Relaxed structures: I4/mmm In(001) on I-42m Cu2ZnSiTe4(001)

13 cells of In(001) on 4 of Cu2ZnSiTe4(001), with [2-30] along [100]; the film is strained by −0.2% and −0.2% in the plane and +0.7% along its normal. The learned potential PET-MAD placed the film on the substrate, for up to three pairs of terminations. DFT then relaxed up to 6 Å on each side of the interface, with the rest of the substrate held and the rest of the film rigid, and the same atoms of each slab alone.

The interface (Cu32In65Si16Te64Zn16), relaxed in r2SCAN+rVV10:
193
Lattice="11.9041 0 0 0 11.9041 0 0 0 48" pbc="T T F"
Cu 2.96 0.035 7.229
Cu 8.912 0.035 7.229
Cu 2.96 5.987 7.229
Cu 8.912 5.987 7.229
Te 4.754 1.608 7.365
Te 10.706 1.608 7.365
Te 1.218 4.357 7.366
Te 7.17 4.357 7.366
Te 4.754 7.56 7.365
Te 10.706 7.56 7.365
Te 1.218 10.309 7.366
Te 7.17 10.309 7.366
Si 5.948 -0.001 8.94
Si 11.9 -0.001 8.94
Zn 2.974 2.969 8.867
Zn 8.926 2.969 8.867
Si 5.948 5.951 8.94
Si 11.9 5.951 8.94
Zn 2.974 8.921 8.867
Zn 8.926 8.921 8.867
Te 1.46 1.437 10.467
Te 7.412 1.437 10.467
Te 4.487 4.514 10.464
Te 10.439 4.514 10.464
Te 1.46 7.389 10.467
Te 7.412 7.389 10.467
Te 4.487 10.466 10.464
Te 10.439 10.466 10.464
Cu 2.976 0 11.895
Cu 8.928 0 11.895
Cu 0 2.976 11.895
Cu 5.952 2.976 11.895
Cu 2.976 5.952 11.895
Cu 8.928 5.952 11.895
Cu 0 8.928 11.895
Cu 5.952 8.928 11.895
Te 4.416 1.536 13.32
Te 10.368 1.536 13.32
Te 1.536 4.416 13.32
Te 7.488 4.416 13.32
Te 4.416 7.488 13.32
Te 10.368 7.488 13.32
Te 1.536 10.368 13.32
Te 7.488 10.368 13.32
Zn 0 0 14.856
Zn 5.952 0 14.856
Si 2.976 2.976 14.856
Si 8.928 2.976 14.856
Zn 0 5.952 14.856
Zn 5.952 5.952 14.856
Si 2.976 8.928 14.856
Si 8.928 8.928 14.856
Te 1.536 1.536 16.392
Te 7.488 1.536 16.392
Te 4.416 4.416 16.392
Te 10.368 4.416 16.392
Te 1.536 7.488 16.392
Te 7.488 7.488 16.392
Te 4.416 10.368 16.392
Te 10.368 10.368 16.392
Cu 2.976 0 17.817
Cu 8.928 0 17.817
Cu 0 2.976 17.817
Cu 5.952 2.976 17.817
Cu 2.976 5.952 17.817
Cu 8.928 5.952 17.817
Cu 0 8.928 17.817
Cu 5.952 8.928 17.817
Te 4.512 1.44 19.243
Te 10.464 1.44 19.243
Te 1.44 4.512 19.243
Te 7.392 4.512 19.243
Te 4.512 7.392 19.243
Te 10.464 7.392 19.243
Te 1.44 10.464 19.243
Te 7.392 10.464 19.243
Si 0 0 20.779
Si 5.952 0 20.779
Zn 2.976 2.976 20.779
Zn 8.928 2.976 20.779
Si 0 5.952 20.779
Si 5.952 5.952 20.779
Zn 2.976 8.928 20.779
Zn 8.928 8.928 20.779
Te 1.44 1.44 22.315
Te 7.392 1.44 22.315
Te 4.512 4.512 22.315
Te 10.464 4.512 22.315
Te 1.44 7.392 22.315
Te 7.392 7.392 22.315
Te 4.512 10.464 22.315
Te 10.464 10.464 22.315
Cu 2.976 0 23.74
Cu 8.928 0 23.74
Cu 0 2.976 23.74
Cu 5.952 2.976 23.74
Cu 2.976 5.952 23.74
Cu 8.928 5.952 23.74
Cu 0 8.928 23.74
Cu 5.952 8.928 23.74
Te 4.43 1.528 25.156
Te 10.373 1.54 25.155
Te 1.526 4.427 25.166
Te 7.474 4.432 25.162
Te 4.427 7.476 25.167
Te 10.382 7.471 25.162
Te 1.523 10.374 25.156
Te 7.484 10.363 25.155
Zn 5.978 0.006 26.711
Si 2.951 2.948 26.681
Si 8.952 3.011 26.689
Zn 11.888 5.925 26.735
Zn 5.966 5.975 26.734
Si 8.905 8.89 26.69
Si 3.001 8.953 26.683
Zn 11.872 11.889 26.71
Te 1.605 1.437 28.233
Te 7.615 1.462 28.244
Te 4.41 4.378 28.245
Te 1.544 7.52 28.245
Te 10.242 10.435 28.249
Te 4.346 10.461 28.239
Te 10.29 4.494 28.302
Te 7.566 7.406 28.3
Cu 0.008 2.944 29.548
Cu 5.961 2.822 29.625
Cu 5.943 8.952 29.553
Cu 11.9 9.074 29.629
In 2.979 5.95 30.511
In 9.73 2.184 30.983
In 8.137 9.688 30.989
In 7.443 4.54 31.099
In 10.429 7.342 31.1
In 6.468 0.581 31.219
In 11.419 11.305 31.227
In 0.37 4.775 31.382
In 5.594 7.11 31.382
In 1.583 1.784 31.485
In 4.388 10.103 31.504
In 4.425 2.925 31.735
In 1.542 8.951 31.735
In 8.946 11.886 33.219
In 9.769 4.664 33.406
In 8.104 7.208 33.402
In 4.442 0.567 33.752
In 7.268 2.612 33.77
In 2.345 3.931 33.841
In 5.345 5.207 33.767
In 0.632 6.666 33.77
In 3.632 7.95 33.844
In 10.623 9.257 33.775
In 1.547 11.313 33.753
In 11.442 2.017 33.894
In 6.45 9.867 33.901
In 6.668 0.458 36.216
In 2.09 1.373 36.216
In 9.415 2.289 36.216
In 4.837 3.205 36.216
In 0.258 4.12 36.216
In 7.584 5.036 36.216
In 3.005 5.952 36.216
In 10.331 6.868 36.216
In 5.752 7.783 36.216
In 1.174 8.699 36.216
In 8.499 9.615 36.216
In 3.921 10.53 36.216
In 11.247 11.446 36.216
In 8.956 0.006 38.562
In 4.377 0.922 38.562
In 11.703 1.838 38.562
In 7.124 2.753 38.562
In 2.546 3.669 38.562
In 9.871 4.585 38.562
In 5.293 5.5 38.562
In 0.714 6.416 38.562
In 8.04 7.332 38.562
In 3.462 8.247 38.562
In 10.787 9.163 38.562
In 6.209 10.079 38.562
In 1.63 10.995 38.562
In 6.667 0.461 40.929
In 2.088 1.376 40.929
In 9.414 2.292 40.929
In 4.835 3.208 40.929
In 0.257 4.123 40.929
In 7.582 5.039 40.929
In 3.004 5.955 40.929
In 10.329 6.87 40.929
In 5.751 7.786 40.929
In 1.172 8.702 40.929
In 8.498 9.617 40.929
In 3.919 10.533 40.929
In 11.245 11.449 40.929

The strained slab of I4/mmm In(001) alone (In65), relaxed in r2SCAN+rVV10:
65
Lattice="11.9041 0 0 0 11.9041 0 0 0 23.04" pbc="T T F"
In 6.667 0.437 6.682
In 2.088 1.353 6.682
In 9.414 2.268 6.682
In 4.836 3.184 6.682
In 0.257 4.1 6.682
In 7.583 5.015 6.682
In 3.004 5.931 6.682
In 10.33 6.847 6.682
In 5.751 7.763 6.682
In 1.173 8.678 6.682
In 8.498 9.594 6.682
In 3.92 10.51 6.682
In 11.245 11.425 6.682
In 4.378 0.894 9.06
In 11.704 1.809 9.06
In 7.125 2.725 9.06
In 2.547 3.641 9.06
In 9.872 4.556 9.06
In 5.294 5.472 9.06
In 0.715 6.388 9.06
In 8.041 7.303 9.06
In 3.462 8.219 9.06
In 10.788 9.135 9.06
In 6.21 10.05 9.06
In 1.631 10.966 9.06
In 8.957 11.882 9.06
In 6.667 0.444 11.521
In 2.088 1.36 11.521
In 9.414 2.275 11.521
In 4.835 3.191 11.521
In 0.257 4.107 11.521
In 7.583 5.022 11.521
In 3.004 5.938 11.521
In 10.33 6.854 11.521
In 5.751 7.769 11.521
In 1.173 8.685 11.521
In 8.498 9.601 11.521
In 3.92 10.517 11.521
In 11.245 11.432 11.521
In 4.376 0.908 13.867
In 11.702 1.824 13.867
In 7.123 2.739 13.867
In 2.545 3.655 13.867
In 9.87 4.571 13.867
In 5.292 5.487 13.867
In 0.713 6.402 13.867
In 8.039 7.318 13.867
In 3.46 8.234 13.867
In 10.786 9.149 13.867
In 6.207 10.065 13.867
In 1.629 10.981 13.867
In 8.954 11.896 13.867
In 6.665 0.447 16.233
In 2.087 1.363 16.233
In 9.412 2.278 16.233
In 4.834 3.194 16.233
In 0.255 4.11 16.233
In 7.581 5.025 16.233
In 3.002 5.941 16.233
In 10.328 6.857 16.233
In 5.75 7.772 16.233
In 1.171 8.688 16.233
In 8.497 9.604 16.233
In 3.918 10.519 16.233
In 11.244 11.435 16.233
